Relaxed structures from a DFT study of these cases:
- a 2-atom Cu cluster on Ta(110)
- a single Cu adatom on Ta(110)
- a 3-atom Cu cluster on Ta(110)
- a 4-atom Cu cluster on Ta(110)
- a 5-atom Cu cluster on Ta(110)
- a 6-atom Cu cluster on Ta(110)

They can include metastable forms and reference structures, such as a clean host or a free molecule. Learned potentials proposed many of the starting structures, and made any amorphous part.

A slab (Cu6Ta96), relaxed in r2SCAN+rVV10 with the first 48 atoms held:
102
Lattice="11.4114 -8.0691 0 7.6076 10.7588 0 0 0 25.5" pbc="T T F"
Ta 7.608 -5.379 2
Ta 10.46 -5.379 2
Ta 3.804 -2.69 2
Ta 6.657 -2.69 2
Ta 9.51 -2.69 2
Ta 12.362 -2.69 2
Ta 0 0 2
Ta 2.853 0 2
Ta 5.706 0 2
Ta 8.559 0 2
Ta 11.411 0 2
Ta 14.264 0 2
Ta 1.902 2.69 2
Ta 4.755 2.69 2
Ta 7.608 2.69 2
Ta 10.46 2.69 2
Ta 13.313 2.69 2
Ta 16.166 2.69 2
Ta 3.804 5.379 2
Ta 6.657 5.379 2
Ta 9.51 5.379 2
Ta 12.362 5.379 2
Ta 5.706 8.069 2
Ta 8.559 8.069 2
Ta 9.51 -6.724 4.329
Ta 5.706 -4.035 4.329
Ta 8.559 -4.035 4.329
Ta 11.411 -4.035 4.329
Ta 1.902 -1.345 4.329
Ta 4.755 -1.345 4.329
Ta 7.608 -1.345 4.329
Ta 10.46 -1.345 4.329
Ta 13.313 -1.345 4.329
Ta 0.951 1.345 4.329
Ta 3.804 1.345 4.329
Ta 6.657 1.345 4.329
Ta 9.51 1.345 4.329
Ta 12.362 1.345 4.329
Ta 15.215 1.345 4.329
Ta 2.853 4.035 4.329
Ta 5.706 4.035 4.329
Ta 8.559 4.035 4.329
Ta 11.411 4.035 4.329
Ta 14.264 4.035 4.329
Ta 4.755 6.724 4.329
Ta 7.608 6.724 4.329
Ta 10.46 6.724 4.329
Ta 6.657 9.414 4.329
Ta 7.61 -5.374 6.629
Ta 10.456 -5.389 6.626
Ta 3.805 -2.692 6.635
Ta 6.659 -2.684 6.64
Ta 9.498 -2.698 6.633
Ta 12.352 -2.713 6.648
Ta 15.226 -2.667 6.649
Ta 2.852 -0.02 6.627
Ta 14.271 0.023 6.632
Ta 17.122 0.009 6.626
Ta 1.895 2.667 6.633
Ta 13.315 2.71 6.627
Ta 16.172 2.705 6.607
Ta 6.669 5.388 6.633
Ta 9.507 5.374 6.64
Ta 12.362 5.382 6.635
Ta 8.556 8.063 6.629
Ta 7.602 10.744 6.607
Ta 5.715 0.008 6.666
Ta 8.565 0.005 6.67
Ta 11.408 -0.001 6.684
Ta 4.758 2.691 6.684
Ta 7.601 2.685 6.67
Ta 10.451 2.682 6.666
Ta 11.389 -4.104 8.927
Ta 5.709 -4.039 8.868
Ta 8.548 -4.04 8.886
Ta 4.761 -1.369 8.887
Ta 10.399 -1.415 8.933
Ta 7.589 -1.334 8.892
Ta 13.271 -1.302 8.88
Ta 16.191 -1.274 8.926
Ta 0.921 1.276 8.877
Ta 3.769 1.25 8.916
Ta 9.54 1.31 8.943
Ta 6.626 1.379 8.943
Ta 12.396 1.439 8.916
Ta 15.244 1.413 8.879
Ta 18.07 1.352 8.879
Ta 2.896 3.993 8.883
Ta 8.577 4.024 8.892
Ta 17.115 4.027 8.879
Ta 5.767 4.105 8.933
Ta 11.406 4.059 8.886
Ta 14.271 4.054 8.878
Ta 7.619 6.73 8.886
Ta 10.457 6.729 8.868
Ta 9.503 9.394 8.878
Cu 13.233 -5.19 10.824
Cu 12.515 -2.69 10.847
Cu 15.078 -2.693 10.847
Cu 11.724 -0.231 10.808
Cu 14.349 -0.198 10.825
Cu 4.448 2.917 10.808

A slab (Cu6Ta96), relaxed in r2SCAN+rVV10 with the first 48 atoms held:
102
Lattice="11.4114 -8.0691 0 7.6076 10.7588 0 0 0 25.5" pbc="T T F"
Ta 7.608 -5.379 2
Ta 10.46 -5.379 2
Ta 3.804 -2.69 2
Ta 6.657 -2.69 2
Ta 9.51 -2.69 2
Ta 12.362 -2.69 2
Ta 0 0 2
Ta 2.853 0 2
Ta 5.706 0 2
Ta 8.559 0 2
Ta 11.411 0 2
Ta 14.264 0 2
Ta 1.902 2.69 2
Ta 4.755 2.69 2
Ta 7.608 2.69 2
Ta 10.46 2.69 2
Ta 13.313 2.69 2
Ta 16.166 2.69 2
Ta 3.804 5.379 2
Ta 6.657 5.379 2
Ta 9.51 5.379 2
Ta 12.362 5.379 2
Ta 5.706 8.069 2
Ta 8.559 8.069 2
Ta 9.51 -6.724 4.329
Ta 5.706 -4.035 4.329
Ta 8.559 -4.035 4.329
Ta 11.411 -4.035 4.329
Ta 1.902 -1.345 4.329
Ta 4.755 -1.345 4.329
Ta 7.608 -1.345 4.329
Ta 10.46 -1.345 4.329
Ta 13.313 -1.345 4.329
Ta 0.951 1.345 4.329
Ta 3.804 1.345 4.329
Ta 6.657 1.345 4.329
Ta 9.51 1.345 4.329
Ta 12.362 1.345 4.329
Ta 15.215 1.345 4.329
Ta 2.853 4.035 4.329
Ta 5.706 4.035 4.329
Ta 8.559 4.035 4.329
Ta 11.411 4.035 4.329
Ta 14.264 4.035 4.329
Ta 4.755 6.724 4.329
Ta 7.608 6.724 4.329
Ta 10.46 6.724 4.329
Ta 6.657 9.414 4.329
Ta 11.41 -8.068 6.642
Ta 7.605 -5.378 6.633
Ta 10.462 -5.38 6.639
Ta 3.79 -2.68 6.592
Ta 6.646 -2.703 6.619
Ta 9.504 -2.71 6.629
Ta 2.85 0.008 6.643
Ta 5.689 -0.007 6.633
Ta 8.548 -0.029 6.639
Ta 1.908 2.698 6.647
Ta 7.61 2.688 6.613
Ta 10.484 2.709 6.639
Ta 13.33 2.702 6.629
Ta 16.167 2.688 6.639
Ta 9.51 5.397 6.633
Ta 12.372 5.394 6.619
Ta 5.7 8.061 6.647
Ta 8.55 8.07 6.643
Ta 12.369 -2.688 6.669
Ta 11.415 -0.003 6.685
Ta 14.265 -0.007 6.669
Ta 4.757 2.689 6.671
Ta 3.809 5.376 6.654
Ta 6.658 5.377 6.671
Ta 9.506 -6.721 8.864
Ta 11.421 -4.062 8.892
Ta 5.698 -4.029 8.896
Ta 8.549 -4.046 8.893
Ta 10.413 -1.452 8.937
Ta 4.682 -1.364 8.876
Ta 7.552 -1.416 8.911
Ta 1.882 -1.331 8.9
Ta 13.274 -1.317 8.936
Ta 0.954 1.346 8.874
Ta 3.814 1.317 8.939
Ta 9.611 1.273 8.868
Ta 15.244 1.346 8.891
Ta 6.633 1.369 8.88
Ta 12.447 1.425 8.937
Ta 2.859 4.042 8.878
Ta 8.528 4.049 8.881
Ta 14.272 4.048 8.893
Ta 11.46 4.11 8.911
Ta 4.75 6.716 8.878
Ta 7.637 6.724 8.939
Ta 10.455 6.8 8.876
Ta 6.657 9.411 8.874
Ta 5.731 4.017 8.973
Cu 5.965 -0.095 10.799
Cu 8.519 0.109 10.83
Cu 11.11 0.213 10.806
Cu 7.787 2.563 10.83
Cu 10.345 2.691 10.83
Cu 9.686 5.166 10.8

A slab (Cu6Ta96), relaxed in r2SCAN+rVV10 with the first 48 atoms held:
102
Lattice="11.4114 -8.0691 0 7.6076 10.7588 0 0 0 25.5" pbc="T T F"
Ta 7.608 -5.379 2
Ta 10.46 -5.379 2
Ta 3.804 -2.69 2
Ta 6.657 -2.69 2
Ta 9.51 -2.69 2
Ta 12.362 -2.69 2
Ta 0 0 2
Ta 2.853 0 2
Ta 5.706 0 2
Ta 8.559 0 2
Ta 11.411 0 2
Ta 14.264 0 2
Ta 1.902 2.69 2
Ta 4.755 2.69 2
Ta 7.608 2.69 2
Ta 10.46 2.69 2
Ta 13.313 2.69 2
Ta 16.166 2.69 2
Ta 3.804 5.379 2
Ta 6.657 5.379 2
Ta 9.51 5.379 2
Ta 12.362 5.379 2
Ta 5.706 8.069 2
Ta 8.559 8.069 2
Ta 9.51 -6.724 4.329
Ta 5.706 -4.035 4.329
Ta 8.559 -4.035 4.329
Ta 11.411 -4.035 4.329
Ta 1.902 -1.345 4.329
Ta 4.755 -1.345 4.329
Ta 7.608 -1.345 4.329
Ta 10.46 -1.345 4.329
Ta 13.313 -1.345 4.329
Ta 0.951 1.345 4.329
Ta 3.804 1.345 4.329
Ta 6.657 1.345 4.329
Ta 9.51 1.345 4.329
Ta 12.362 1.345 4.329
Ta 15.215 1.345 4.329
Ta 2.853 4.035 4.329
Ta 5.706 4.035 4.329
Ta 8.559 4.035 4.329
Ta 11.411 4.035 4.329
Ta 14.264 4.035 4.329
Ta 4.755 6.724 4.329
Ta 7.608 6.724 4.329
Ta 10.46 6.724 4.329
Ta 6.657 9.414 4.329
Ta 7.607 -5.369 6.635
Ta 10.455 -5.382 6.633
Ta 3.806 -2.691 6.64
Ta 6.663 -2.681 6.649
Ta 12.35 -2.707 6.64
Ta 2.848 -0.015 6.628
Ta 14.267 0.017 6.636
Ta 1.902 2.677 6.631
Ta 13.306 2.693 6.648
Ta 16.162 2.713 6.606
Ta 3.813 5.385 6.642
Ta 6.666 5.386 6.634
Ta 9.511 5.373 6.639
Ta 12.36 5.379 6.641
Ta 5.719 8.085 6.611
Ta 8.561 8.062 6.625
Ta 7.592 10.738 6.601
Ta 9.515 -2.684 6.66
Ta 5.713 0.006 6.667
Ta 8.564 0.003 6.653
Ta 11.411 -0.008 6.682
Ta 4.756 2.689 6.678
Ta 7.601 2.682 6.672
Ta 10.453 2.68 6.653
Ta 0.901 1.264 8.828
Ta 11.384 -4.074 8.919
Ta 5.705 -4.032 8.87
Ta 8.549 -4.033 8.892
Ta 4.76 -1.362 8.892
Ta 7.624 -1.325 8.875
Ta 13.284 -1.331 8.88
Ta 16.215 -1.256 8.866
Ta 3.765 1.267 8.921
Ta 9.504 1.329 8.882
Ta 12.392 1.345 8.939
Ta 18.063 1.347 8.882
Ta 15.214 1.437 8.873
Ta 2.893 3.99 8.923
Ta 8.579 4.032 8.894
Ta 11.407 4.028 8.873
Ta 17.089 4.045 8.88
Ta 5.758 4.091 8.931
Ta 14.265 4.061 8.887
Ta 7.63 6.723 8.89
Ta 10.457 6.726 8.87
Ta 9.506 9.388 8.88
Ta 10.505 -1.393 8.97
Ta 6.593 1.38 8.954
Cu 13.234 -5.434 10.8
Cu 14.491 -0.213 10.788
Cu 3.884 5.445 10.826
Cu 12.71 -2.865 10.887
Cu 4.448 2.908 10.883
Cu 2.855 4.035 12.397

A slab (Cu6Ta96), relaxed in r2SCAN+rVV10 with the first 48 atoms held:
102
Lattice="11.4114 -8.0691 0 7.6076 10.7588 0 0 0 25.5" pbc="T T F"
Ta 7.608 -5.379 2
Ta 10.46 -5.379 2
Ta 3.804 -2.69 2
Ta 6.657 -2.69 2
Ta 9.51 -2.69 2
Ta 12.362 -2.69 2
Ta 0 0 2
Ta 2.853 0 2
Ta 5.706 0 2
Ta 8.559 0 2
Ta 11.411 0 2
Ta 14.264 0 2
Ta 1.902 2.69 2
Ta 4.755 2.69 2
Ta 7.608 2.69 2
Ta 10.46 2.69 2
Ta 13.313 2.69 2
Ta 16.166 2.69 2
Ta 3.804 5.379 2
Ta 6.657 5.379 2
Ta 9.51 5.379 2
Ta 12.362 5.379 2
Ta 5.706 8.069 2
Ta 8.559 8.069 2
Ta 9.51 -6.724 4.329
Ta 5.706 -4.035 4.329
Ta 8.559 -4.035 4.329
Ta 11.411 -4.035 4.329
Ta 1.902 -1.345 4.329
Ta 4.755 -1.345 4.329
Ta 7.608 -1.345 4.329
Ta 10.46 -1.345 4.329
Ta 13.313 -1.345 4.329
Ta 0.951 1.345 4.329
Ta 3.804 1.345 4.329
Ta 6.657 1.345 4.329
Ta 9.51 1.345 4.329
Ta 12.362 1.345 4.329
Ta 15.215 1.345 4.329
Ta 2.853 4.035 4.329
Ta 5.706 4.035 4.329
Ta 8.559 4.035 4.329
Ta 11.411 4.035 4.329
Ta 14.264 4.035 4.329
Ta 4.755 6.724 4.329
Ta 7.608 6.724 4.329
Ta 10.46 6.724 4.329
Ta 6.657 9.414 4.329
Ta 13.312 -5.37 6.634
Ta 12.354 -2.693 6.642
Ta 15.205 -2.684 6.622
Ta 2.859 0.006 6.642
Ta 5.721 0.009 6.631
Ta 8.574 0.007 6.617
Ta 11.414 0 6.634
Ta 14.264 0.006 6.636
Ta 17.108 -0.003 6.632
Ta 4.769 2.706 6.603
Ta 7.617 2.682 6.617
Ta 10.467 2.69 6.634
Ta 13.322 2.699 6.648
Ta 6.642 5.36 6.597
Ta 9.502 5.363 6.625
Ta 12.357 5.373 6.64
Ta 8.558 8.066 6.641
Ta 7.607 -5.374 6.668
Ta 10.454 -5.392 6.669
Ta 3.807 -2.691 6.68
Ta 6.651 -2.697 6.678
Ta 9.501 -2.704 6.668
Ta 0.002 0 6.678
Ta 16.177 2.703 6.669
Ta 3.856 1.426 8.834
Ta 7.546 6.644 8.827
Ta 8.509 -4.034 8.936
Ta 11.392 -4.03 8.896
Ta 14.253 -4.004 8.872
Ta 1.907 -1.341 8.944
Ta 4.837 -1.292 8.933
Ta 7.682 -1.308 8.895
Ta 10.486 -1.341 8.881
Ta 13.318 -1.345 8.873
Ta 16.133 -1.344 8.877
Ta 6.693 1.349 8.891
Ta 9.511 1.347 8.873
Ta 12.363 1.346 8.867
Ta 15.205 1.348 8.889
Ta 0.988 1.396 8.924
Ta 5.711 4.032 8.864
Ta 8.561 4.003 8.878
Ta 11.421 4.023 8.892
Ta 14.283 4.038 8.895
Ta 10.401 6.659 8.919
Ta 6.619 9.363 8.915
Ta 9.566 -6.752 8.96
Ta 13.223 6.694 8.951
Cu 6.319 -2.471 10.823
Cu 2.979 0.04 10.795
Cu 8.616 7.913 10.789
Cu 3.668 -2.535 10.89
Cu 7.979 10.49 10.895
Cu 2.009 -1.416 12.352

A slab (Cu6Ta96), relaxed in RPBE with the first 48 atoms held:
102
Lattice="11.5673 -8.1793 0 7.7115 10.9058 0 0 0 25.8483" pbc="T T F"
Ta 7.712 -5.453 2.027
Ta 10.603 -5.452 2.027
Ta 3.856 -2.727 2.027
Ta 6.748 -2.727 2.027
Ta 9.64 -2.727 2.027
Ta 12.531 -2.727 2.027
Ta 0 0 2.027
Ta 2.892 0 2.027
Ta 5.784 0 2.027
Ta 8.676 0 2.027
Ta 11.567 0 2.027
Ta 14.459 0 2.027
Ta 1.928 2.727 2.027
Ta 4.82 2.727 2.027
Ta 7.712 2.727 2.027
Ta 10.603 2.727 2.027
Ta 13.495 2.727 2.027
Ta 16.387 2.727 2.027
Ta 3.856 5.452 2.027
Ta 6.748 5.452 2.027
Ta 9.64 5.452 2.027
Ta 12.531 5.452 2.027
Ta 5.784 8.179 2.027
Ta 8.676 8.179 2.027
Ta 9.64 -6.816 4.388
Ta 5.784 -4.09 4.388
Ta 8.676 -4.09 4.388
Ta 11.567 -4.09 4.388
Ta 1.928 -1.363 4.388
Ta 4.82 -1.363 4.388
Ta 7.712 -1.363 4.388
Ta 10.603 -1.363 4.388
Ta 13.495 -1.363 4.388
Ta 0.964 1.363 4.388
Ta 3.856 1.363 4.388
Ta 6.748 1.363 4.388
Ta 9.64 1.363 4.388
Ta 12.531 1.363 4.388
Ta 15.423 1.363 4.388
Ta 2.892 4.09 4.388
Ta 5.784 4.09 4.388
Ta 8.676 4.09 4.388
Ta 11.567 4.09 4.388
Ta 14.459 4.09 4.388
Ta 4.82 6.816 4.388
Ta 7.712 6.816 4.388
Ta 10.603 6.816 4.388
Ta 6.748 9.542 4.388
Ta 7.709 -5.451 6.724
Ta 10.606 -5.452 6.731
Ta 3.842 -2.717 6.68
Ta 6.737 -2.739 6.71
Ta 9.632 -2.744 6.719
Ta -0.001 0.001 6.735
Ta 2.89 0.009 6.736
Ta 5.769 -0.006 6.728
Ta 8.666 -0.025 6.738
Ta 1.935 2.736 6.74
Ta 7.716 2.724 6.715
Ta 10.624 2.744 6.739
Ta 13.509 2.74 6.719
Ta 16.387 2.724 6.731
Ta 3.863 5.448 6.748
Ta 9.641 5.469 6.729
Ta 12.54 5.468 6.71
Ta 5.777 8.169 6.741
Ta 8.667 8.178 6.736
Ta 12.537 -2.721 6.761
Ta 11.568 0 6.785
Ta 14.456 -0.007 6.761
Ta 4.828 2.723 6.767
Ta 6.754 5.447 6.767
Ta 9.639 -6.816 8.975
Ta 12.533 -6.811 8.986
Ta 5.781 -4.088 9
Ta 8.668 -4.095 8.995
Ta 11.578 -4.107 8.999
Ta 4.743 -1.388 8.991
Ta 7.647 -1.436 9.03
Ta 1.905 -1.347 9.005
Ta 13.458 -1.337 9.048
Ta 3.871 1.336 9.046
Ta 9.738 1.294 9.011
Ta 6.734 1.374 9.014
Ta 15.444 1.359 9
Ta 18.31 1.36 8.986
Ta 2.901 4.1 8.99
Ta 8.66 4.098 9.014
Ta 14.462 4.098 8.996
Ta 11.615 4.175 9.03
Ta 4.814 6.805 8.99
Ta 7.742 6.812 9.046
Ta 10.602 6.897 8.991
Ta 10.545 -1.459 9.053
Ta 12.602 1.45 9.053
Ta 5.822 4.062 9.079
Cu 5.99 -0.095 10.989
Cu 8.623 0.09 11.012
Cu 11.306 0.185 10.99
Cu 7.836 2.638 11.024
Cu 10.501 2.745 11.013
Cu 9.798 5.29 10.989

A slab (Cu6Ta96), relaxed in PBEsol with the first 48 atoms held:
102
Lattice="11.3674 -8.038 0 7.5783 10.7173 0 0 0 25.4016" pbc="T T F"
Ta 7.579 -5.358 1.992
Ta 10.42 -5.358 1.992
Ta 3.789 -2.68 1.992
Ta 6.631 -2.68 1.992
Ta 9.473 -2.68 1.992
Ta 12.314 -2.68 1.992
Ta 0 0 1.992
Ta 2.842 0 1.992
Ta 5.684 0 1.992
Ta 8.526 0 1.992
Ta 11.367 0 1.992
Ta 14.209 0 1.992
Ta 1.895 2.68 1.992
Ta 4.737 2.68 1.992
Ta 7.579 2.68 1.992
Ta 10.42 2.68 1.992
Ta 13.262 2.68 1.992
Ta 16.104 2.68 1.992
Ta 3.789 5.358 1.992
Ta 6.631 5.358 1.992
Ta 9.473 5.358 1.992
Ta 12.314 5.358 1.992
Ta 5.684 8.038 1.992
Ta 8.526 8.038 1.992
Ta 9.473 -6.698 4.312
Ta 5.684 -4.019 4.312
Ta 8.526 -4.019 4.312
Ta 11.367 -4.019 4.312
Ta 1.895 -1.34 4.312
Ta 4.737 -1.34 4.312
Ta 7.579 -1.34 4.312
Ta 10.42 -1.34 4.312
Ta 13.262 -1.34 4.312
Ta 0.947 1.34 4.312
Ta 3.789 1.34 4.312
Ta 6.631 1.34 4.312
Ta 9.473 1.34 4.312
Ta 12.314 1.34 4.312
Ta 15.156 1.34 4.312
Ta 2.842 4.019 4.312
Ta 5.684 4.019 4.312
Ta 8.526 4.019 4.312
Ta 11.367 4.019 4.312
Ta 14.209 4.019 4.312
Ta 4.737 6.698 4.312
Ta 7.579 6.698 4.312
Ta 10.42 6.698 4.312
Ta 6.631 9.378 4.312
Ta 7.577 -5.358 6.606
Ta 10.423 -5.359 6.614
Ta 3.778 -2.671 6.566
Ta 6.624 -2.692 6.592
Ta 9.469 -2.697 6.601
Ta 12.322 -2.675 6.643
Ta 0.001 0 6.618
Ta 2.841 0.009 6.615
Ta 5.67 -0.006 6.608
Ta 8.517 -0.025 6.614
Ta 14.208 -0.009 6.643
Ta 1.902 2.687 6.624
Ta 4.74 2.678 6.643
Ta 7.58 2.679 6.588
Ta 10.441 2.696 6.614
Ta 13.277 2.689 6.601
Ta 16.105 2.677 6.614
Ta 3.796 5.354 6.633
Ta 6.633 5.356 6.644
Ta 9.474 5.374 6.608
Ta 12.324 5.37 6.592
Ta 5.679 8.029 6.624
Ta 8.517 8.036 6.616
Ta 11.371 -0.003 6.659
Ta 9.473 -6.699 8.827
Ta 5.681 -4.017 8.848
Ta 8.52 -4.031 8.849
Ta 4.667 -1.362 8.844
Ta 1.877 -1.327 8.849
Ta 0.953 1.342 8.84
Ta 9.566 1.274 8.84
Ta 6.61 1.36 8.848
Ta 2.85 4.026 8.843
Ta 8.5 4.032 8.848
Ta 14.219 4.028 8.849
Ta 4.733 6.689 8.843
Ta 10.418 6.771 8.844
Ta 6.631 9.372 8.84
Ta 11.379 -4.04 8.851
Ta 7.524 -1.414 8.879
Ta 10.371 -1.436 8.9
Ta 13.222 -1.311 8.903
Ta 3.804 1.31 8.898
Ta 15.18 1.336 8.851
Ta 12.389 1.418 8.9
Ta 5.714 3.997 8.93
Ta 11.42 4.095 8.879
Ta 7.612 6.695 8.898
Cu 5.943 -0.099 10.762
Cu 8.483 0.107 10.799
Cu 11.062 0.216 10.77
Cu 7.757 2.553 10.796
Cu 10.305 2.684 10.799
Cu 9.653 5.147 10.762

A slab (Cu6Ta96), relaxed in RPBE with the first 48 atoms held:
102
Lattice="11.5673 -8.1793 0 7.7115 10.9058 0 0 0 25.8483" pbc="T T F"
Ta 7.712 -5.453 2.027
Ta 10.603 -5.452 2.027
Ta 3.856 -2.727 2.027
Ta 6.748 -2.727 2.027
Ta 9.64 -2.727 2.027
Ta 12.531 -2.727 2.027
Ta 0 0 2.027
Ta 2.892 0 2.027
Ta 5.784 0 2.027
Ta 8.676 0 2.027
Ta 11.567 0 2.027
Ta 14.459 0 2.027
Ta 1.928 2.727 2.027
Ta 4.82 2.727 2.027
Ta 7.712 2.727 2.027
Ta 10.603 2.727 2.027
Ta 13.495 2.727 2.027
Ta 16.387 2.727 2.027
Ta 3.856 5.452 2.027
Ta 6.748 5.452 2.027
Ta 9.64 5.452 2.027
Ta 12.531 5.452 2.027
Ta 5.784 8.179 2.027
Ta 8.676 8.179 2.027
Ta 9.64 -6.816 4.388
Ta 5.784 -4.09 4.388
Ta 8.676 -4.09 4.388
Ta 11.567 -4.09 4.388
Ta 1.928 -1.363 4.388
Ta 4.82 -1.363 4.388
Ta 7.712 -1.363 4.388
Ta 10.603 -1.363 4.388
Ta 13.495 -1.363 4.388
Ta 0.964 1.363 4.388
Ta 3.856 1.363 4.388
Ta 6.748 1.363 4.388
Ta 9.64 1.363 4.388
Ta 12.531 1.363 4.388
Ta 15.423 1.363 4.388
Ta 2.892 4.09 4.388
Ta 5.784 4.09 4.388
Ta 8.676 4.09 4.388
Ta 11.567 4.09 4.388
Ta 14.459 4.09 4.388
Ta 4.82 6.816 4.388
Ta 7.712 6.816 4.388
Ta 10.603 6.816 4.388
Ta 6.748 9.542 4.388
Ta 10.599 -5.456 6.724
Ta 7.712 -5.442 6.727
Ta 3.858 -2.728 6.732
Ta 6.754 -2.717 6.741
Ta 12.521 -2.744 6.739
Ta 2.887 -0.015 6.719
Ta 8.682 0.002 6.745
Ta 14.462 0.016 6.732
Ta 1.93 2.716 6.728
Ta 10.596 2.716 6.745
Ta 13.489 2.729 6.74
Ta 16.384 2.75 6.696
Ta 9.639 5.446 6.732
Ta 3.863 5.457 6.742
Ta 6.755 5.461 6.725
Ta 12.529 5.452 6.734
Ta 5.795 8.194 6.705
Ta 8.678 8.171 6.717
Ta 7.697 10.885 6.691
Ta 9.646 -2.721 6.753
Ta 5.79 0.007 6.759
Ta 11.57 -0.009 6.775
Ta 4.82 2.727 6.774
Ta 7.704 2.72 6.764
Ta 0.917 1.283 8.946
Ta 5.782 -4.087 8.983
Ta 8.669 -4.088 9
Ta 11.544 -4.133 9.037
Ta 4.825 -1.378 9
Ta 13.473 -1.354 9.011
Ta 7.728 -1.342 8.986
Ta 16.43 -1.274 8.993
Ta 3.814 1.29 9.037
Ta 9.634 1.346 8.992
Ta 12.562 1.363 9.046
Ta 18.314 1.366 8.989
Ta 15.425 1.457 8.986
Ta 8.691 4.086 9.002
Ta 11.563 4.082 8.986
Ta 14.459 4.117 8.996
Ta 17.323 4.1 8.988
Ta 5.826 4.15 9.047
Ta 7.728 6.814 8.997
Ta 10.599 6.816 8.983
Ta 9.638 9.517 8.988
Ta 10.652 -1.415 9.075
Ta 6.685 1.401 9.06
Ta 2.93 4.041 9.061
Cu 13.408 -5.53 10.993
Cu 14.679 -0.173 10.973
Cu 3.946 5.519 11.022
Cu 12.858 -2.904 11.08
Cu 4.532 2.927 11.069
Cu 2.893 4.072 12.675

A slab (Cu6Ta96), relaxed in PBEsol with the first 48 atoms held:
102
Lattice="11.3674 -8.038 0 7.5783 10.7173 0 0 0 25.4016" pbc="T T F"
Ta 7.579 -5.358 1.992
Ta 10.42 -5.358 1.992
Ta 3.789 -2.68 1.992
Ta 6.631 -2.68 1.992
Ta 9.473 -2.68 1.992
Ta 12.314 -2.68 1.992
Ta 0 0 1.992
Ta 2.842 0 1.992
Ta 5.684 0 1.992
Ta 8.526 0 1.992
Ta 11.367 0 1.992
Ta 14.209 0 1.992
Ta 1.895 2.68 1.992
Ta 4.737 2.68 1.992
Ta 7.579 2.68 1.992
Ta 10.42 2.68 1.992
Ta 13.262 2.68 1.992
Ta 16.104 2.68 1.992
Ta 3.789 5.358 1.992
Ta 6.631 5.358 1.992
Ta 9.473 5.358 1.992
Ta 12.314 5.358 1.992
Ta 5.684 8.038 1.992
Ta 8.526 8.038 1.992
Ta 9.473 -6.698 4.312
Ta 5.684 -4.019 4.312
Ta 8.526 -4.019 4.312
Ta 11.367 -4.019 4.312
Ta 1.895 -1.34 4.312
Ta 4.737 -1.34 4.312
Ta 7.579 -1.34 4.312
Ta 10.42 -1.34 4.312
Ta 13.262 -1.34 4.312
Ta 0.947 1.34 4.312
Ta 3.789 1.34 4.312
Ta 6.631 1.34 4.312
Ta 9.473 1.34 4.312
Ta 12.314 1.34 4.312
Ta 15.156 1.34 4.312
Ta 2.842 4.019 4.312
Ta 5.684 4.019 4.312
Ta 8.526 4.019 4.312
Ta 11.367 4.019 4.312
Ta 14.209 4.019 4.312
Ta 4.737 6.698 4.312
Ta 7.579 6.698 4.312
Ta 10.42 6.698 4.312
Ta 6.631 9.378 4.312
Ta 10.415 -5.36 6.606
Ta 7.579 -5.349 6.609
Ta 3.792 -2.681 6.614
Ta 6.638 -2.67 6.624
Ta 9.479 -2.673 6.634
Ta 12.302 -2.697 6.617
Ta 2.84 -0.014 6.601
Ta 5.692 0.007 6.641
Ta 8.531 0.002 6.631
Ta 14.212 0.015 6.611
Ta 1.897 2.67 6.608
Ta 7.572 2.672 6.646
Ta 10.414 2.668 6.629
Ta 13.255 2.68 6.621
Ta 16.1 2.701 6.58
Ta 3.797 5.363 6.619
Ta 6.639 5.364 6.606
Ta 9.473 5.351 6.614
Ta 12.313 5.357 6.617
Ta 8.529 8.03 6.599
Ta 5.696 8.051 6.585
Ta 7.565 10.698 6.574
Ta 11.368 -0.008 6.654
Ta 4.738 2.678 6.654
Ta 5.684 -4.016 8.834
Ta 7.593 -1.319 8.84
Ta 13.236 -1.33 8.848
Ta 16.153 -1.251 8.836
Ta 0.901 1.26 8.793
Ta 9.469 1.323 8.846
Ta 17.998 1.342 8.837
Ta 15.158 1.427 8.839
Ta 11.364 4.009 8.839
Ta 14.209 4.042 8.843
Ta 17.024 4.03 8.838
Ta 7.599 6.694 8.846
Ta 10.419 6.697 8.832
Ta 9.472 9.351 8.837
Ta 11.344 -4.063 8.89
Ta 8.519 -4.016 8.85
Ta 4.742 -1.355 8.85
Ta 10.467 -1.39 8.924
Ta 3.749 1.268 8.889
Ta 12.346 1.338 8.899
Ta 6.568 1.379 8.913
Ta 2.879 3.976 8.896
Ta 8.544 4.013 8.853
Ta 5.727 4.079 8.898
Cu 14.434 -0.211 10.75
Cu 13.179 -5.419 10.767
Cu 4.427 2.898 10.846
Cu 3.874 5.428 10.799
Cu 12.665 -2.856 10.853
Cu 2.843 4.014 12.368
